Relaxed structures from a DFT study of Ta (Im-3m); in shear on (112) along [11-1]

They can include metastable forms, forms that only their symmetry keeps from distorting, and reference structures, such as a clean host or a free molecule. Many lattices were held, and may come from another functional.

The crystal (Ta), relaxed in r2SCAN with its shear strain held at 1.4% and its other strains free:
{"group": "C2/m", "cell": {"a": 3.279, "b": 4.677, "c": 2.86, "beta": 124.75}, "sites": [["Ta", "2a", 0, 0, 0]]}

The crystal (Ta), relaxed in r2SCAN with its shear strain held at 3.5% and its other strains free:
{"group": "C2/m", "cell": {"a": 3.243, "b": 4.687, "c": 2.859, "beta": 123.96}, "sites": [["Ta", "2a", 0, 0, 0]]}

The crystal (Ta), relaxed in r2SCAN with its shear strain held at 7% and its other strains free:
{"group": "C2/m", "cell": {"a": 3.184, "b": 4.709, "c": 2.856, "beta": 122.59}, "sites": [["Ta", "2a", 0, 0, 0]]}

The crystal (Ta), relaxed in r2SCAN with its shear strain held at 10.5% and its other strains free:
{"group": "C2/m", "cell": {"a": 3.123, "b": 4.747, "c": 2.85, "beta": 121.18}, "sites": [["Ta", "2a", 0, 0, 0]]}

The crystal (Ta), relaxed in r2SCAN with its shear strain held at 14% and its other strains free:
{"group": "C2/m", "cell": {"a": 3.063, "b": 4.792, "c": 2.846, "beta": 119.75}, "sites": [["Ta", "2a", 0, 0, 0]]}

The crystal (Ta), relaxed in r2SCAN with its shear strain held at 17.5% and its other strains free:
{"group": "C2/m", "cell": {"a": 3.02, "b": 4.818, "c": 2.836, "beta": 118.03}, "sites": [["Ta", "2a", 0, 0, 0]]}

The crystal (Ta), relaxed in r2SCAN with its shear strain held at 21% and its other strains free:
{"group": "C2/m", "cell": {"a": 2.988, "b": 4.836, "c": 2.817, "beta": 116.04}, "sites": [["Ta", "2a", 0, 0, 0]]}

The crystal (Ta), relaxed in r2SCAN with its shear strain held at 24.5% and its other strains free:
{"group": "C2/m", "cell": {"a": 2.965, "b": 4.862, "c": 2.785, "beta": 113.78}, "sites": [["Ta", "2a", 0, 0, 0]]}

The crystal (Ta), relaxed in r2SCAN with its shear strain held at 28% and its other strains free:
{"group": "C2/m", "cell": {"a": 2.941, "b": 4.888, "c": 2.764, "beta": 111.71}, "sites": [["Ta", "2a", 0, 0, 0]]}

The crystal (Ta), relaxed in r2SCAN with its shear strain held at 31.5% and its other strains free:
{"group": "C2/m", "cell": {"a": 2.918, "b": 4.915, "c": 2.75, "beta": 109.7}, "sites": [["Ta", "2a", 0, 0, 0]]}

The crystal (Ta), relaxed in r2SCAN with its shear strain held at 35% and its other strains free:
{"group": "C2/m", "cell": {"a": 2.898, "b": 4.938, "c": 2.739, "beta": 107.72}, "sites": [["Ta", "2a", 0, 0, 0]]}

The crystal (Ta), relaxed in r2SCAN with its shear strain held at 38.5% and its other strains free:
{"group": "C2/m", "cell": {"a": 2.883, "b": 4.957, "c": 2.732, "beta": 105.76}, "sites": [["Ta", "2a", 0, 0, 0]]}

The crystal (Ta), relaxed in r2SCAN with its shear strain held at 45.5% and its other strains free:
{"group": "C2/m", "cell": {"a": 2.867, "b": 4.978, "c": 2.722, "beta": 101.82}, "sites": [["Ta", "2a", 0, 0, 0]]}

The crystal (Ta), relaxed in r2SCAN with its shear strain held at 42% and its other strains free:
{"group": "C2/m", "cell": {"a": 2.873, "b": 4.969, "c": 2.726, "beta": 103.79}, "sites": [["Ta", "2a", 0, 0, 0]]}

The crystal (Ta), relaxed in r2SCAN with its shear strain held at 12.25% and its other strains free:
{"group": "C2/m", "cell": {"a": 3.089, "b": 4.776, "c": 2.848, "beta": 120.51}, "sites": [["Ta", "2a", 0, 0, 0]]}

The crystal (Ta), relaxed in r2SCAN with its shear strain held at 11.37% and its other strains free:
{"group": "C2/m", "cell": {"a": 3.105, "b": 4.763, "c": 2.849, "beta": 120.86}, "sites": [["Ta", "2a", 0, 0, 0]]}

The crystal (Ta), relaxed in r2SCAN with its shear strain held at 8.75% and its other strains free:
{"group": "C2/m", "cell": {"a": 3.156, "b": 4.723, "c": 2.854, "beta": 121.89}, "sites": [["Ta", "2a", 0, 0, 0]]}

The crystal (Ta), relaxed in r2SCAN with its shear strain held at 9.63% and its other strains free:
{"group": "C2/m", "cell": {"a": 3.14, "b": 4.733, "c": 2.853, "beta": 121.53}, "sites": [["Ta", "2a", 0, 0, 0]]}

The crystal (Ta), relaxed in PBEsol with its shear strain held at 1.4% and its other strains free:
{"group": "C2/m", "cell": {"a": 3.257, "b": 4.644, "c": 2.841, "beta": 124.75}, "sites": [["Ta", "2a", 0, 0, 0]]}

The crystal (Ta), relaxed in PBEsol with its shear strain held at 3.5% and its other strains free:
{"group": "C2/m", "cell": {"a": 3.223, "b": 4.651, "c": 2.841, "beta": 123.96}, "sites": [["Ta", "2a", 0, 0, 0]]}

The crystal (Ta), relaxed in PBEsol with its shear strain held at 7% and its other strains free:
{"group": "C2/m", "cell": {"a": 3.166, "b": 4.669, "c": 2.837, "beta": 122.56}, "sites": [["Ta", "2a", 0, 0, 0]]}

The crystal (Ta), relaxed in PBEsol with its shear strain held at 10.5% and its other strains free:
{"group": "C2/m", "cell": {"a": 3.108, "b": 4.706, "c": 2.826, "beta": 121.05}, "sites": [["Ta", "2a", 0, 0, 0]]}

The crystal (Ta), relaxed in PBEsol with its shear strain held at 14% and its other strains free:
{"group": "C2/m", "cell": {"a": 3.056, "b": 4.734, "c": 2.82, "beta": 119.51}, "sites": [["Ta", "2a", 0, 0, 0]]}

The crystal (Ta), relaxed in PBEsol with its shear strain held at 17.5% and its other strains free:
{"group": "C2/m", "cell": {"a": 3.016, "b": 4.751, "c": 2.811, "beta": 117.78}, "sites": [["Ta", "2a", 0, 0, 0]]}

The crystal (Ta), relaxed in PBEsol with its shear strain held at 21% and its other strains free:
{"group": "C2/m", "cell": {"a": 2.983, "b": 4.769, "c": 2.795, "beta": 115.85}, "sites": [["Ta", "2a", 0, 0, 0]]}

The crystal (Ta), relaxed in PBEsol with its shear strain held at 24.5% and its other strains free:
{"group": "C2/m", "cell": {"a": 2.954, "b": 4.795, "c": 2.775, "beta": 113.84}, "sites": [["Ta", "2a", 0, 0, 0]]}

The crystal (Ta), relaxed in PBEsol with its shear strain held at 28% and its other strains free:
{"group": "C2/m", "cell": {"a": 2.921, "b": 4.831, "c": 2.762, "beta": 111.93}, "sites": [["Ta", "2a", 0, 0, 0]]}

The crystal (Ta), relaxed in PBEsol with its shear strain held at 31.5% and its other strains free:
{"group": "C2/m", "cell": {"a": 2.896, "b": 4.859, "c": 2.75, "beta": 109.98}, "sites": [["Ta", "2a", 0, 0, 0]]}

The crystal (Ta), relaxed in PBEsol with its shear strain held at 35% and its other strains free:
{"group": "C2/m", "cell": {"a": 2.873, "b": 4.888, "c": 2.738, "beta": 108.0}, "sites": [["Ta", "2a", 0, 0, 0]]}

The crystal (Ta), relaxed in PBEsol with its shear strain held at 38.5% and its other strains free:
{"group": "C2/m", "cell": {"a": 2.855, "b": 4.913, "c": 2.729, "beta": 106.03}, "sites": [["Ta", "2a", 0, 0, 0]]}

The crystal (Ta), relaxed in PBEsol with its shear strain held at 45.5% and its other strains free:
{"group": "C2/m", "cell": {"a": 2.836, "b": 4.94, "c": 2.717, "beta": 102.06}, "sites": [["Ta", "2a", 0, 0, 0]]}

The crystal (Ta), relaxed in PBEsol with its shear strain held at 42% and its other strains free:
{"group": "C2/m", "cell": {"a": 2.843, "b": 4.931, "c": 2.722, "beta": 104.04}, "sites": [["Ta", "2a", 0, 0, 0]]}

The crystal (Ta), relaxed in PBEsol with its shear strain held at 8.75% and its other strains free:
{"group": "C2/m", "cell": {"a": 3.137, "b": 4.685, "c": 2.832, "beta": 121.81}, "sites": [["Ta", "2a", 0, 0, 0]]}

The crystal (Ta), relaxed in PBEsol with its shear strain held at 9.63% and its other strains free:
{"group": "C2/m", "cell": {"a": 3.123, "b": 4.695, "c": 2.829, "beta": 121.43}, "sites": [["Ta", "2a", 0, 0, 0]]}

The crystal (Ta), relaxed in RPBE with its shear strain held at 1.4% and its other strains free:
{"group": "C2/m", "cell": {"a": 3.313, "b": 4.726, "c": 2.89, "beta": 124.76}, "sites": [["Ta", "2a", 0, 0, 0]]}

The crystal (Ta), relaxed in RPBE with its shear strain held at 3.5% and its other strains free:
{"group": "C2/m", "cell": {"a": 3.276, "b": 4.737, "c": 2.89, "beta": 123.98}, "sites": [["Ta", "2a", 0, 0, 0]]}

The crystal (Ta), relaxed in RPBE with its shear strain held at 7% and its other strains free:
{"group": "C2/m", "cell": {"a": 3.216, "b": 4.761, "c": 2.887, "beta": 122.62}, "sites": [["Ta", "2a", 0, 0, 0]]}

The crystal (Ta), relaxed in RPBE with its shear strain held at 10.5% and its other strains free:
{"group": "C2/m", "cell": {"a": 3.155, "b": 4.797, "c": 2.883, "beta": 121.22}, "sites": [["Ta", "2a", 0, 0, 0]]}

The crystal (Ta), relaxed in RPBE with its shear strain held at 14% and its other strains free:
{"group": "C2/m", "cell": {"a": 3.095, "b": 4.841, "c": 2.877, "beta": 119.77}, "sites": [["Ta", "2a", 0, 0, 0]]}

The crystal (Ta), relaxed in RPBE with its shear strain held at 17.5% and its other strains free:
{"group": "C2/m", "cell": {"a": 3.05, "b": 4.866, "c": 2.87, "beta": 118.09}, "sites": [["Ta", "2a", 0, 0, 0]]}

The crystal (Ta), relaxed in RPBE with its shear strain held at 21% and its other strains free:
{"group": "C2/m", "cell": {"a": 3.015, "b": 4.886, "c": 2.855, "beta": 116.2}, "sites": [["Ta", "2a", 0, 0, 0]]}

The crystal (Ta), relaxed in RPBE with its shear strain held at 24.5% and its other strains free:
{"group": "C2/m", "cell": {"a": 2.991, "b": 4.907, "c": 2.829, "beta": 114.04}, "sites": [["Ta", "2a", 0, 0, 0]]}

The crystal (Ta), relaxed in RPBE with its shear strain held at 28% and its other strains free:
{"group": "C2/m", "cell": {"a": 2.966, "b": 4.932, "c": 2.81, "beta": 111.98}, "sites": [["Ta", "2a", 0, 0, 0]]}

The crystal (Ta), relaxed in RPBE with its shear strain held at 31.5% and its other strains free:
{"group": "C2/m", "cell": {"a": 2.944, "b": 4.957, "c": 2.794, "beta": 109.95}, "sites": [["Ta", "2a", 0, 0, 0]]}

The crystal (Ta), relaxed in RPBE with its shear strain held at 35% and its other strains free:
{"group": "C2/m", "cell": {"a": 2.923, "b": 4.985, "c": 2.782, "beta": 107.95}, "sites": [["Ta", "2a", 0, 0, 0]]}

The crystal (Ta), relaxed in RPBE with its shear strain held at 38.5% and its other strains free:
{"group": "C2/m", "cell": {"a": 2.908, "b": 5.004, "c": 2.774, "beta": 105.98}, "sites": [["Ta", "2a", 0, 0, 0]]}

The crystal (Ta), relaxed in RPBE with its shear strain held at 45.5% and its other strains free:
{"group": "C2/m", "cell": {"a": 2.892, "b": 5.029, "c": 2.762, "beta": 102.01}, "sites": [["Ta", "2a", 0, 0, 0]]}

The crystal (Ta), relaxed in RPBE with its shear strain held at 42% and its other strains free:
{"group": "C2/m", "cell": {"a": 2.897, "b": 5.02, "c": 2.767, "beta": 103.99}, "sites": [["Ta", "2a", 0, 0, 0]]}

The crystal (Ta), relaxed in RPBE with its shear strain held at 12.25% and its other strains free:
{"group": "C2/m", "cell": {"a": 3.122, "b": 4.823, "c": 2.88, "beta": 120.53}, "sites": [["Ta", "2a", 0, 0, 0]]}

The crystal (Ta), relaxed in RPBE with its shear strain held at 11.37% and its other strains free:
{"group": "C2/m", "cell": {"a": 3.138, "b": 4.811, "c": 2.881, "beta": 120.89}, "sites": [["Ta", "2a", 0, 0, 0]]}

The crystal (Ta), relaxed in RPBE with its shear strain held at 8.75% and its other strains free:
{"group": "C2/m", "cell": {"a": 3.187, "b": 4.776, "c": 2.885, "beta": 121.92}, "sites": [["Ta", "2a", 0, 0, 0]]}
